Relaxed structures from a DFT study of an adlayer of CH3 on Al/Sc-terminated Al3Sc(111)

They can include metastable forms and reference structures, such as a clean host or a free molecule. Learned potentials proposed many of the starting structures, and made any amorphous part.

A slab (Al48C12H36Sc16), relaxed in rev-vdW-DF2 with the first 32 atoms held:
112
Lattice="11.5808 0 0 -5.7904 10.0292 0 0 0 25" pbc="T T F"
Sc 0 0 6
Al 2.895 0 6
Sc 5.79 0 6
Al 8.686 0 6
Al -1.448 2.507 6
Al 1.448 2.507 6
Al 4.343 2.507 6
Al 7.238 2.507 6
Sc -2.895 5.015 6
Al 0 5.015 6
Sc 2.895 5.015 6
Al 5.79 5.015 6
Al -4.343 7.522 6
Al -1.448 7.522 6
Al 1.448 7.522 6
Al 4.343 7.522 6
Al 1.448 0.836 8.364
Al 4.343 0.836 8.364
Al 7.238 0.836 8.364
Al 10.133 0.836 8.364
Sc 0 3.343 8.364
Al 2.895 3.343 8.364
Sc 5.79 3.343 8.364
Al 8.686 3.343 8.364
Al -1.448 5.85 8.364
Al 1.448 5.85 8.364
Al 4.343 5.85 8.364
Al 7.238 5.85 8.364
Sc -2.895 8.358 8.364
Al 0 8.358 8.364
Sc 2.895 8.358 8.364
Al 5.79 8.358 8.364
Al 0.023 1.662 10.737
Al 5.813 1.662 10.737
Al -1.477 4.174 10.725
Al 1.451 4.212 10.722
Al 4.313 4.174 10.725
Al 7.241 4.212 10.722
Al -2.886 6.665 10.707
Sc -0.008 6.694 10.742
Al 2.904 6.665 10.707
Sc 5.782 6.694 10.742
Al -4.373 9.197 10.715
Al -1.447 9.223 10.729
Al 1.417 9.197 10.715
Al 4.343 9.223 10.729
Sc 2.898 1.678 10.774
Sc 8.688 1.678 10.774
Al 0.108 4.997 13.015
Al 5.899 4.997 13.015
Al -1.573 7.413 13.005
Al 4.218 7.413 13.005
Al -4.404 7.67 13.005
Al 1.387 7.67 13.005
Al -2.78 9.982 13.028
Al 3.01 9.982 13.028
Sc 0.003 0.018 13.139
Sc 5.793 0.018 13.139
Al 1.371 2.448 13.051
Al 7.162 2.448 13.051
Al -1.462 2.637 13.077
Al 4.328 2.637 13.077
Sc 2.879 5.025 13.132
Sc 8.67 5.025 13.132
C 0.957 5.26 14.92
C 6.747 5.26 14.92
C -1.889 6.492 14.906
C 3.902 6.492 14.906
C -4.825 8.531 14.912
C 0.965 8.531 14.912
C -1.973 9.793 14.949
C 3.818 9.793 14.949
C 0.984 1.879 15.017
C 6.775 1.879 15.017
C 3.87 3.104 15.056
C 9.661 3.104 15.056
H -1.784 5.419 15.131
H 4.006 5.419 15.132
H -4.688 9.598 15.147
H 1.102 9.598 15.147
H 4.82 0.074 15.275
H 10.61 0.073 15.275
H 0.068 1.369 15.338
H 5.859 1.37 15.338
H 1.939 4.902 15.258
H 7.729 4.902 15.258
H 0.874 6.271 15.323
H 6.665 6.271 15.323
H -2.083 8.777 15.338
H 3.706 8.777 15.338
H 2.927 3.553 15.382
H 8.717 3.553 15.382
H -0.998 6.897 15.396
H 4.792 6.898 15.396
H -3.947 8.097 15.404
H 1.843 8.096 15.404
H 3.823 2.096 15.486
H 9.614 2.096 15.486
H 0.86 2.876 15.456
H 6.651 2.877 15.456
H 0.262 4.65 15.513
H 6.052 4.65 15.513
H -2.746 6.843 15.495
H 3.045 6.843 15.495
H 0.097 8.198 15.493
H 5.889 8.198 15.494
H 3.153 0.387 15.561
H 8.945 0.387 15.562
H 1.818 1.421 15.555
H 7.609 1.421 15.555
H -1.113 3.614 15.593
H 4.676 3.614 15.593

A slab (Al48C13H39Sc16), relaxed in rev-vdW-DF2 with the first 32 atoms held:
116
Lattice="11.5808 0 0 -5.7904 10.0292 0 0 0 25" pbc="T T F"
Sc 0 0 6
Al 2.895 0 6
Sc 5.79 0 6
Al 8.686 0 6
Al -1.448 2.507 6
Al 1.448 2.507 6
Al 4.343 2.507 6
Al 7.238 2.507 6
Sc -2.895 5.015 6
Al 0 5.015 6
Sc 2.895 5.015 6
Al 5.79 5.015 6
Al -4.343 7.522 6
Al -1.448 7.522 6
Al 1.448 7.522 6
Al 4.343 7.522 6
Al 1.448 0.836 8.364
Al 4.343 0.836 8.364
Al 7.238 0.836 8.364
Al 10.133 0.836 8.364
Sc 0 3.343 8.364
Al 2.895 3.343 8.364
Sc 5.79 3.343 8.364
Al 8.686 3.343 8.364
Al -1.448 5.85 8.364
Al 1.448 5.85 8.364
Al 4.343 5.85 8.364
Al 7.238 5.85 8.364
Sc -2.895 8.358 8.364
Al 0 8.358 8.364
Sc 2.895 8.358 8.364
Al 5.79 8.358 8.364
Al 5.803 1.633 10.746
Al -0.003 1.652 10.72
Sc 2.887 1.676 10.727
Al -1.501 4.175 10.721
Al 1.447 4.212 10.724
Al 4.319 4.175 10.725
Sc -0.005 6.676 10.726
Al 2.886 6.681 10.706
Sc 5.806 6.684 10.727
Al -4.381 9.194 10.723
Al 4.341 9.239 10.709
Sc 8.661 1.674 10.753
Al 7.234 4.204 10.757
Al -2.865 6.689 10.766
Al 1.459 9.125 10.812
Al -1.402 9.198 10.766
Al 4.279 7.463 12.871
Al 2.981 0.001 12.99
Al 1.318 2.425 13.012
Al -1.516 2.65 13.019
Al 4.291 2.629 12.99
Al 0.11 4.963 12.961
Al -4.387 7.652 13.035
Al 2.972 10.021 13.035
Al 7.085 2.417 13.071
Sc 2.885 5.042 13.127
Al 5.876 5.008 13.055
Al -1.364 7.412 13.12
Sc 11.535 0.016 13.155
Sc -2.901 5.057 13.185
Sc 0.003 9.961 13.209
C 3.414 6.982 14.638
H 2.417 7.45 14.702
C 0.918 5.23 14.847
C 3.786 0.129 14.871
C -1.953 3.416 14.935
C 3.733 3.399 14.885
C 9.59 0.057 14.954
C 6.803 1.574 14.961
C 0.947 1.726 14.958
C 6.554 5.002 15.016
C -2.009 6.717 14.98
C 6.692 8.33 14.953
H 6.556 0.48 15.138
H 0.849 6.31 15.086
H -1.037 9.643 15.111
H 3.929 4.427 15.224
H -1.862 4.477 15.208
H 3.389 6.043 15.209
H 0.031 1.202 15.269
H 7.593 4.779 15.309
H 1.847 4.853 15.295
H -2.949 6.238 15.294
H 4.071 7.59 15.27
H -4.922 9.389 15.252
H 4.673 9.519 15.302
H 9.615 1.032 15.45
H 3.809 1.098 15.376
H 0.826 2.716 15.424
H 4.561 2.861 15.367
H -1.083 2.978 15.442
H 2.829 3.038 15.383
H 0.143 4.709 15.425
H -2.113 7.728 15.391
H 5.843 7.828 15.432
H -2.704 9.537 15.448
H 2.96 9.532 15.401
H 1.784 1.242 15.469
H 7.758 1.618 15.492
H 8.746 3.036 15.458
H 6.005 4.182 15.493
H 6.279 5.926 15.541
H -4.001 7.969 15.488
H 6.087 2.133 15.579
H -1.199 6.257 15.56
Al 0.589 8.418 16.297
H 3.178 8.273 17.15
H -1.933 8.626 17.324
C 2.16 8.052 17.489
C -0.889 8.513 17.642
H 2.123 6.975 17.739
H -0.825 7.609 18.275
H -0.651 9.367 18.304
H 1.986 8.598 18.432

A slab (Al48C13H39Sc16), relaxed in rev-vdW-DF2 with the first 32 atoms held:
116
Lattice="11.5808 0 0 -5.7904 10.0292 0 0 0 25" pbc="T T F"
Sc 0 0 6
Al 2.895 0 6
Sc 5.79 0 6
Al 8.686 0 6
Al -1.448 2.507 6
Al 1.448 2.507 6
Al 4.343 2.507 6
Al 7.238 2.507 6
Sc -2.895 5.015 6
Al 0 5.015 6
Sc 2.895 5.015 6
Al 5.79 5.015 6
Al -4.343 7.522 6
Al -1.448 7.522 6
Al 1.448 7.522 6
Al 4.343 7.522 6
Al 1.448 0.836 8.364
Al 4.343 0.836 8.364
Al 7.238 0.836 8.364
Al 10.133 0.836 8.364
Sc 0 3.343 8.364
Al 2.895 3.343 8.364
Sc 5.79 3.343 8.364
Al 8.686 3.343 8.364
Al -1.448 5.85 8.364
Al 1.448 5.85 8.364
Al 4.343 5.85 8.364
Al 7.238 5.85 8.364
Sc -2.895 8.358 8.364
Al 0 8.358 8.364
Sc 2.895 8.358 8.364
Al 5.79 8.358 8.364
Al 5.794 1.645 10.725
Al -0.019 1.67 10.73
Sc 2.872 1.706 10.693
Al -1.473 4.192 10.723
Al 4.31 4.199 10.694
Al 7.249 4.183 10.684
Al -2.836 6.702 10.73
Al 2.905 6.672 10.731
Sc 5.839 6.693 10.71
Al -4.387 9.207 10.686
Al 1.404 9.191 10.737
Al 4.343 9.225 10.711
Sc 8.687 1.675 10.799
Al 1.429 4.236 10.757
Al -1.428 9.206 10.75
Sc 0.016 6.713 10.888
Al 5.887 4.979 12.926
Al 4.313 7.411 12.902
Al -2.863 9.996 12.875
Al 1.318 2.41 12.977
Al 7.124 2.366 13.026
Al 4.296 2.669 12.961
Sc 8.637 5.033 13.047
Al -4.332 7.649 13.037
Al 2.966 9.928 13.043
Al 0.079 4.932 13.116
Sc 2.903 5.012 13.14
Sc 5.762 10.019 13.104
Sc -0.119 10.003 13.19
Al 10.034 2.62 13.273
Al -1.466 7.382 13.397
Al 1.594 7.67 13.56
C 3.672 0.587 14.679
H 3.155 1.525 14.769
C 6.812 4.686 14.778
C 4.336 6.501 14.767
C 6.853 1.542 14.947
C 0.958 1.595 14.887
C 3.837 3.482 14.908
H 7.646 3.983 14.886
C 3.957 9.946 14.883
C 0.993 4.866 14.989
C -2.189 6.095 15.038
C -4.71 8.224 15.001
H 4.667 0.797 15.087
H 5.192 5.918 15.09
C -0.804 8.354 15.102
H 1.13 0.546 15.159
H 6.845 0.461 15.174
H 10.63 0.473 15.207
H 5.997 4.107 15.218
H -2.465 5.047 15.155
H 4.524 7.48 15.216
H 4.6 2.827 15.342
H 4.123 4.466 15.267
H 1.998 5.218 15.262
H 3.456 6.153 15.311
H 6.059 8.887 15.327
H 4.033 8.958 15.326
H 8.933 0.393 15.438
H 7.822 1.847 15.355
H 0.045 1.934 15.366
C 9.802 2.968 15.368
H 2.916 3.233 15.443
H -0.236 9.248 15.37
H -2.581 9.963 15.427
H 1.742 2.098 15.46
H 0.89 3.883 15.454
H 7.011 5.516 15.468
H 6.646 7.282 15.516
H -3.79 8.616 15.451
H 6.107 2.017 15.596
H 0.353 5.548 15.56
H -1.27 6.128 15.622
H -2.929 6.668 15.608
H -0.238 7.554 15.561
H -1.01 3.669 15.708
C 1.876 7.851 15.671
H -1.741 8.434 15.667
H 8.858 3.362 15.761
H 9.94 2.041 15.937
H 2.908 7.818 16.011
H 1.497 8.816 16.03
H 1.363 7.08 16.261

A slab (Al48C13H39Sc16), relaxed in rev-vdW-DF2 with the first 32 atoms held:
116
Lattice="11.5808 0 0 -5.7904 10.0292 0 0 0 25" pbc="T T F"
Sc 0 0 6
Al 2.895 0 6
Sc 5.79 0 6
Al 8.686 0 6
Al -1.448 2.507 6
Al 1.448 2.507 6
Al 4.343 2.507 6
Al 7.238 2.507 6
Sc -2.895 5.015 6
Al 0 5.015 6
Sc 2.895 5.015 6
Al 5.79 5.015 6
Al -4.343 7.522 6
Al -1.448 7.522 6
Al 1.448 7.522 6
Al 4.343 7.522 6
Al 1.448 0.836 8.364
Al 4.343 0.836 8.364
Al 7.238 0.836 8.364
Al 10.133 0.836 8.364
Sc 0 3.343 8.364
Al 2.895 3.343 8.364
Sc 5.79 3.343 8.364
Al 8.686 3.343 8.364
Al -1.448 5.85 8.364
Al 1.448 5.85 8.364
Al 4.343 5.85 8.364
Al 7.238 5.85 8.364
Sc -2.895 8.358 8.364
Al 0 8.358 8.364
Sc 2.895 8.358 8.364
Al 5.79 8.358 8.364
Al -0.01 1.65 10.713
Al 5.766 1.633 10.714
Sc 8.688 1.642 10.699
Sc 2.908 1.711 10.73
Al -1.476 4.186 10.711
Al 1.466 4.194 10.713
Al -2.938 6.652 10.722
Al 2.894 6.667 10.734
Al -4.348 9.222 10.729
Al -1.427 9.176 10.704
Al 1.418 9.187 10.708
Al 4.352 4.226 10.75
Al 7.235 4.191 10.759
Sc -0.027 6.675 10.751
Sc 5.808 6.693 10.846
Al 4.383 9.171 10.753
Al 2.793 0.026 12.918
Al 7.241 2.549 12.92
Al -1.369 2.4 12.969
Al 1.468 2.657 12.991
Al -0.173 4.972 13.028
Al 1.499 7.419 12.996
Al -1.488 7.6 13.034
Al 2.713 9.971 12.971
Al 4.439 2.45 13.061
Sc 8.611 4.946 13.145
Sc 2.891 5.029 13.132
Al 4.397 7.659 13.093
Sc -0.048 9.974 13.125
Sc 0.018 0.029 13.151
Al 5.678 5.027 13.309
Al -4.032 7.688 13.801
C 1.98 0.449 14.792
C 8.029 2.978 14.788
C 7.488 0.055 14.865
C 10.636 1.553 14.892
C 1.604 3.527 14.902
C 6.949 5.458 14.891
C 2.043 6.81 14.908
C -0.82 8.239 14.925
C 4.72 1.771 15.002
H 8.542 2.063 15.046
C -1.003 5.148 14.952
C 4.717 8.387 15.02
H 1.932 1.474 15.145
H 1.547 4.604 15.095
C 4.433 4.798 15.092
H 8.002 5.707 15.069
H 2.987 6.304 15.121
H 2.922 0.061 15.195
H 6.917 0.919 15.212
H 8.688 3.77 15.163
H -1.956 5.649 15.181
H 4.818 0.716 15.271
H 0.047 1.287 15.259
H 0.642 3.176 15.279
H 3.429 4.452 15.323
H 6.428 6.342 15.268
H -1.631 7.633 15.342
H 5.486 9.117 15.308
H 1.216 9.202 15.286
H 8.427 0.131 15.425
H 9.939 0.862 15.373
H -1.131 2.517 15.378
H 7.151 3.025 15.446
H -0.296 5.833 15.431
H 0.091 7.835 15.365
H 2.225 7.789 15.356
H -1.007 9.203 15.409
H -4.547 9.897 15.351
H 3.819 2.088 15.54
H 5.563 2.268 15.493
H 5.054 4.01 15.517
H 1.288 6.332 15.544
H 3.796 8.748 15.488
H 2.357 3.126 15.595
H -0.98 4.234 15.556
H 5.003 7.491 15.587
H 6.754 4.705 15.66
H 4.599 5.682 15.721
C -3.746 7.867 15.951
H -3.139 8.701 16.317
H -3.274 6.962 16.369
H 6.867 7.95 16.472

A slab (Al48C13H39Sc16), relaxed in rev-vdW-DF2 with the first 32 atoms held:
116
Lattice="11.5808 0 0 -5.7904 10.0292 0 0 0 25" pbc="T T F"
Sc 0 0 6
Al 2.895 0 6
Sc 5.79 0 6
Al 8.686 0 6
Al -1.448 2.507 6
Al 1.448 2.507 6
Al 4.343 2.507 6
Al 7.238 2.507 6
Sc -2.895 5.015 6
Al 0 5.015 6
Sc 2.895 5.015 6
Al 5.79 5.015 6
Al -4.343 7.522 6
Al -1.448 7.522 6
Al 1.448 7.522 6
Al 4.343 7.522 6
Al 1.448 0.836 8.364
Al 4.343 0.836 8.364
Al 7.238 0.836 8.364
Al 10.133 0.836 8.364
Sc 0 3.343 8.364
Al 2.895 3.343 8.364
Sc 5.79 3.343 8.364
Al 8.686 3.343 8.364
Al -1.448 5.85 8.364
Al 1.448 5.85 8.364
Al 4.343 5.85 8.364
Al 7.238 5.85 8.364
Sc -2.895 8.358 8.364
Al 0 8.358 8.364
Sc 2.895 8.358 8.364
Al 5.79 8.358 8.364
Al -0.004 1.661 10.715
Sc 2.901 1.676 10.746
Al 5.81 1.666 10.712
Sc 8.66 1.681 10.733
Al 1.435 4.204 10.721
Al 4.327 4.199 10.742
Sc -0.007 6.663 10.742
Al 2.89 6.685 10.735
Sc 5.815 6.711 10.726
Al -4.347 9.192 10.716
Al 4.355 9.212 10.68
Al -1.499 4.174 10.754
Al 7.236 4.229 10.761
Al -2.855 6.693 10.769
Al -1.394 9.185 10.81
Al 1.448 9.156 10.785
Al 1.318 2.392 12.987
Al 4.309 2.643 13.024
Al 0.104 4.918 13.001
Al 4.152 7.495 12.993
Al -4.411 7.668 13.05
Al 3 9.967 12.958
Sc 5.781 0.08 13.127
Al 7.114 2.502 13.059
Al 10.024 2.585 13.111
Sc 2.862 4.984 13.11
Al -2.783 10.014 13.062
Sc 5.766 10.027 13.072
Sc -2.89 5.109 13.202
Al 5.825 5.121 13.158
Al -1.167 7.466 13.319
H 1.318 7.562 14.188
C 0.487 8.185 14.54
H 0.987 9.149 14.786
C 0.826 1.522 14.876
C 3.699 3.421 14.91
C 1.112 5.166 14.856
C 6.339 8.324 14.899
C 3.729 0.101 15.022
C 6.899 1.61 14.96
C -1.831 3.331 15.033
H 1.982 5.844 15.023
H -0.201 1.166 15.105
C 6.576 4.997 15.099
C -2.124 6.739 15.056
H 3.744 4.489 15.208
H -3.133 6.331 15.213
H 5.687 7.497 15.218
H 5.727 9.209 15.158
H 6.014 1.044 15.299
H 7.785 1.077 15.335
H -2.261 4.314 15.289
H 7.54 4.527 15.343
H 0.302 5.721 15.344
H -1.112 9.677 15.343
H 1.532 0.876 15.406
H 0.844 2.483 15.409
H 2.823 2.978 15.397
H 4.572 2.99 15.425
H 3.67 1.096 15.473
H -0.837 3.381 15.492
H 1.279 4.278 15.478
H -2.21 7.736 15.508
H 0.147 7.828 15.524
H -2.819 9.517 15.535
H 6.823 2.536 15.551
H 9.162 2.6 15.607
H 5.851 4.325 15.572
H -4.397 8.365 15.608
H 6.527 5.938 15.661
H -1.442 6.178 15.714
H 3.769 10.022 16.151
H 3.888 6.482 16.552
C 3.595 9.913 17.237
H 2.6 5.732 17.533
C 3.295 6.584 17.477
H 8.969 0.836 17.6
Al 2.438 8.353 17.564
H 0.102 9.475 17.738
H 4.589 9.775 17.695
H -0.056 7.72 18.014
C 0.588 8.596 18.192
H 4.013 6.481 18.311
H 0.588 8.772 19.283

A slab (Al48C14H42Sc16), relaxed in rev-vdW-DF2 with the first 32 atoms held:
120
Lattice="11.5808 0 0 -5.7904 10.0292 0 0 0 25" pbc="T T F"
Sc 0 0 6
Al 2.895 0 6
Sc 5.79 0 6
Al 8.686 0 6
Al -1.448 2.507 6
Al 1.448 2.507 6
Al 4.343 2.507 6
Al 7.238 2.507 6
Sc -2.895 5.015 6
Al 0 5.015 6
Sc 2.895 5.015 6
Al 5.79 5.015 6
Al -4.343 7.522 6
Al -1.448 7.522 6
Al 1.448 7.522 6
Al 4.343 7.522 6
Al 1.448 0.836 8.364
Al 4.343 0.836 8.364
Al 7.238 0.836 8.364
Al 10.133 0.836 8.364
Sc 0 3.343 8.364
Al 2.895 3.343 8.364
Sc 5.79 3.343 8.364
Al 8.686 3.343 8.364
Al -1.448 5.85 8.364
Al 1.448 5.85 8.364
Al 4.343 5.85 8.364
Al 7.238 5.85 8.364
Sc -2.895 8.358 8.364
Al 0 8.358 8.364
Sc 2.895 8.358 8.364
Al 5.79 8.358 8.364
Al -0.023 1.69 10.724
Sc 2.929 1.687 10.67
Sc 8.662 1.695 10.709
Al 1.473 4.163 10.693
Al 7.268 4.232 10.734
Al -2.885 6.683 10.747
Al 2.877 6.676 10.702
Al -4.36 9.231 10.685
Al 4.323 9.213 10.715
Al 5.785 1.594 10.839
Al -1.4 4.179 10.765
Al 4.374 4.218 10.777
Sc 0.001 6.632 10.788
Sc 5.811 6.742 10.835
Al -1.417 9.197 10.803
Al 1.38 9.195 10.751
Al 1.59 2.427 12.94
Al -3.057 9.973 12.9
Al 8.292 0.072 13.005
Al 10.118 2.409 12.954
Al 7.189 2.697 12.991
Al 1.496 7.475 13.015
Al 4.289 7.711 12.998
Sc 11.502 0.032 13.078
Al 4.436 2.376 13.121
Sc -2.877 5.01 13.126
Sc 2.865 5.044 13.094
Al -1.414 7.664 13.057
Al 5.72 5.113 13.159
Al -0.096 4.978 13.266
Al -4.169 7.573 13.528
C 1.3 3.839 14.313
H 6.473 0.76 14.757
C 10.634 1.631 14.802
C 7.472 0.31 14.857
C 7.789 3.405 14.905
C 2.023 6.812 14.929
C -0.856 8.284 14.888
C 4.631 8.589 14.857
H -0.796 9.376 14.898
H 0.057 1.208 15.026
H 2.1 4.266 14.952
C 4.871 4.989 15.049
C -1.307 5.243 15.011
C 4.125 1.878 15.117
H 0.666 3.407 15.095
H 2.937 6.231 15.129
H 7.699 4.463 15.212
H -2.249 5.81 15.161
H 5.509 9.186 15.163
H 9.897 1.026 15.337
H 3.043 1.98 15.342
H -0.898 2.583 15.348
H 3.9 4.513 15.264
H 0.08 7.955 15.348
H 3.758 9.092 15.292
H 4.487 0.865 15.364
H 6.91 2.931 15.373
H 8.658 2.979 15.416
H 4.769 7.666 15.435
H 2.241 7.756 15.444
H 1.532 9.402 15.402
H 8.048 0.966 15.52
H -0.564 5.889 15.498
H 1.226 6.309 15.489
H -1.371 4.339 15.632
H 5.574 4.32 15.563
H 4.883 5.934 15.609
H -1.6 7.942 15.625
C -4.171 7.471 15.734
H 4.65 2.513 15.848
H 6.849 6.532 15.835
Sc -3.154 9.618 15.985
H -3.219 7.248 16.263
H 6.817 8.16 16.383
H -0.035 0.296 17.098
C 1.039 0.515 17.197
H 1.153 1.616 17.19
H -0.655 9.532 17.451
H 2.827 3.667 17.551
H 1.172 4.355 17.59
C -1.731 9.599 17.677
H 2.591 5.423 17.835
C 2.181 4.422 18.017
H 1.346 0.18 18.207
H 3.885 0.5 18.247
H -1.983 8.76 18.354
H 2.13 4.236 19.096

A slab (Al48C14H42Sc16), relaxed in rev-vdW-DF2 with the first 32 atoms held:
120
Lattice="11.5808 0 0 -5.7904 10.0292 0 0 0 25" pbc="T T F"
Sc 0 0 6
Al 2.895 0 6
Sc 5.79 0 6
Al 8.686 0 6
Al -1.448 2.507 6
Al 1.448 2.507 6
Al 4.343 2.507 6
Al 7.238 2.507 6
Sc -2.895 5.015 6
Al 0 5.015 6
Sc 2.895 5.015 6
Al 5.79 5.015 6
Al -4.343 7.522 6
Al -1.448 7.522 6
Al 1.448 7.522 6
Al 4.343 7.522 6
Al 1.448 0.836 8.364
Al 4.343 0.836 8.364
Al 7.238 0.836 8.364
Al 10.133 0.836 8.364
Sc 0 3.343 8.364
Al 2.895 3.343 8.364
Sc 5.79 3.343 8.364
Al 8.686 3.343 8.364
Al -1.448 5.85 8.364
Al 1.448 5.85 8.364
Al 4.343 5.85 8.364
Al 7.238 5.85 8.364
Sc -2.895 8.358 8.364
Al 0 8.358 8.364
Sc 2.895 8.358 8.364
Al 5.79 8.358 8.364
Al -0.033 1.666 10.717
Sc 2.892 1.68 10.681
Al -1.476 4.212 10.725
Al 7.273 4.191 10.733
Al 2.87 6.659 10.741
Sc 5.797 6.705 10.747
Al -4.373 9.228 10.661
Al 1.412 9.223 10.737
Al 4.338 9.177 10.72
Al 5.744 1.722 10.808
Sc 8.673 1.665 10.753
Al 1.476 4.155 10.753
Al 4.346 4.176 10.767
Al -2.918 6.692 10.757
Sc 0.001 6.68 10.77
Al -1.428 9.234 10.775
Al -3.055 9.973 12.91
Al -1.349 2.415 13.013
Al 1.514 2.527 13
Al 5.695 5.023 12.98
Al 4.388 7.649 13.031
Al 2.733 9.976 13.025
Al 7.312 2.609 13.051
Al -0.128 4.936 13.052
Al 1.537 7.437 13.056
Al -4.227 7.499 13.093
Al -1.394 7.63 13.075
Sc 5.752 10.024 13.087
Sc 5.738 0.035 13.202
Sc -2.893 5.02 13.193
Sc 2.885 4.99 13.165
H 4.867 2.469 14.566
H 4.08 0.859 14.704
C 10.702 1.517 14.884
C 2.024 3.199 14.861
C 4.873 4.847 14.851
C 5.08 8.401 14.896
C 7.759 3.252 14.985
C -0.908 4.98 14.995
C 1.992 6.659 14.957
C 7.689 6.683 15
C -0.987 8.278 14.995
C 1.977 10.02 14.963
H 0.088 1.036 15.146
C 4.837 1.54 15.138
H 3.979 4.272 15.12
H 6.018 8.968 15.092
H 2.908 6.114 15.237
H 5.83 1.111 15.291
H 2.912 2.69 15.251
H 2.015 4.225 15.265
H 7.773 4.305 15.305
H -1.815 4.441 15.302
H -2.957 6.204 15.326
H -0.838 9.321 15.302
H 1.065 9.496 15.281
H 9.92 0.957 15.409
H -0.801 2.479 15.412
H 1.183 2.739 15.399
H 5.64 4.258 15.366
H 4.814 5.785 15.415
H 5.312 7.443 15.374
H 2.753 9.393 15.422
H 7.797 0.938 15.508
H 8.617 2.759 15.455
H 6.866 2.862 15.501
H -0.11 4.381 15.461
H -0.914 5.939 15.522
H 6.864 6.148 15.482
H 1.162 6.172 15.482
H 2.148 7.619 15.467
H -3.841 7.668 15.495
H -0.193 7.713 15.496
H -1.928 8.047 15.513
H 4.322 8.867 15.537
H 2.229 0.163 16.006
C 2.452 0.449 17.056
Al 4.199 1.471 17.19
H 1.581 1.024 17.418
H 3.236 3.938 17.489
H -3.312 9.542 17.64
H 0.004 9.429 17.653
H 4.98 3.905 17.832
C 4.044 3.326 17.926
H 6.645 0.922 17.994
C 5.663 0.419 18.061
H 3.831 3.263 19.008
H 5.457 0.29 19.138

A slab (Al48C14H42Sc16), relaxed in rev-vdW-DF2 with the first 32 atoms held:
120
Lattice="11.5808 0 0 -5.7904 10.0292 0 0 0 25" pbc="T T F"
Sc 0 0 6
Al 2.895 0 6
Sc 5.79 0 6
Al 8.686 0 6
Al -1.448 2.507 6
Al 1.448 2.507 6
Al 4.343 2.507 6
Al 7.238 2.507 6
Sc -2.895 5.015 6
Al 0 5.015 6
Sc 2.895 5.015 6
Al 5.79 5.015 6
Al -4.343 7.522 6
Al -1.448 7.522 6
Al 1.448 7.522 6
Al 4.343 7.522 6
Al 1.448 0.836 8.364
Al 4.343 0.836 8.364
Al 7.238 0.836 8.364
Al 10.133 0.836 8.364
Sc 0 3.343 8.364
Al 2.895 3.343 8.364
Sc 5.79 3.343 8.364
Al 8.686 3.343 8.364
Al -1.448 5.85 8.364
Al 1.448 5.85 8.364
Al 4.343 5.85 8.364
Al 7.238 5.85 8.364
Sc -2.895 8.358 8.364
Al 0 8.358 8.364
Sc 2.895 8.358 8.364
Al 5.79 8.358 8.364
Al 2.902 6.634 10.63
Al -0.03 1.65 10.74
Al 5.781 1.646 10.692
Al -1.458 4.147 10.742
Al 7.222 4.217 10.742
Al -2.884 6.672 10.736
Sc 5.786 6.707 10.71
Al -4.354 9.172 10.716
Al -1.402 9.192 10.721
Al 4.328 9.254 10.679
Sc 2.871 1.647 10.753
Sc 8.599 1.692 10.829
Al 1.473 4.212 10.77
Al 4.361 4.162 10.791
Sc -0.007 6.661 10.788
Al 1.481 9.156 10.793
Al 4.315 7.604 12.821
Al 1.31 2.411 13.046
Al 4.335 2.523 13.024
Al -2.716 9.944 13.016
Al -1.487 2.606 13.059
Al 0.154 4.916 13.126
Sc -2.88 5.04 13.107
Al -1.508 7.401 13.072
Al -4.37 7.612 13.062
Sc -5.777 10.026 13.125
Sc 0.053 10.008 13.112
Sc 2.997 4.954 13.213
Al 5.832 5.148 13.182
Al 8.727 0.175 13.262
H 2.117 8.111 13.323
Al 6.992 2.664 13.391
H 1.761 6.574 13.525
C 2.615 7.244 13.787
C 0.755 1.555 14.945
C 3.51 3.053 14.877
C -1.927 3.479 14.903
H 2.646 7.376 14.875
C 6.642 8.458 14.937
H 1 8.825 14.871
C 1.67 9.712 14.908
C -1.653 9.962 14.928
C 4.857 5.655 14.992
C -2.223 6.624 15.002
H -0.224 1.059 15.14
C 0.872 5.268 15.075
H 3.157 2.06 15.162
H 2.669 3.689 15.19
H 8.738 4.015 15.2
H -3.158 6.044 15.172
H 4.976 6.724 15.202
H 5.638 8.867 15.187
H 4.737 0.788 15.276
H 1.942 5.354 15.327
H 3.833 5.436 15.341
H -1.153 9.051 15.29
H 6.932 0.485 15.43
H 0.619 2.536 15.424
H 9.538 2.511 15.414
H -1.101 3.985 15.402
H 0.49 6.264 15.351
H -2.457 7.605 15.436
C 6.853 2.676 15.483
H 4.344 3.301 15.543
H 6.654 7.49 15.456
H -4.199 9.069 15.465
H -2.572 10.022 15.531
H 1.505 1.028 15.551
H -1.413 6.151 15.578
H 2.465 9.391 15.598
H 5.49 5.106 15.707
H 5.93 2.199 15.845
H 0.496 4.538 15.807
H 6.826 3.713 15.854
H 7.686 2.183 15.999
H -0.281 8.551 17.395
H 0.557 6.996 17.635
H 8.597 4.262 17.804
H -3.619 8.755 17.848
H -1.208 4.194 17.913
H 7.01 7.25 17.865
Al -2.019 6.683 17.974
C -0.282 7.618 17.983
C -2.101 4.736 18.262
C -3.662 7.734 18.258
H -0.046 7.915 19.021
H -2.179 4.549 19.349
H -3.816 7.842 19.347
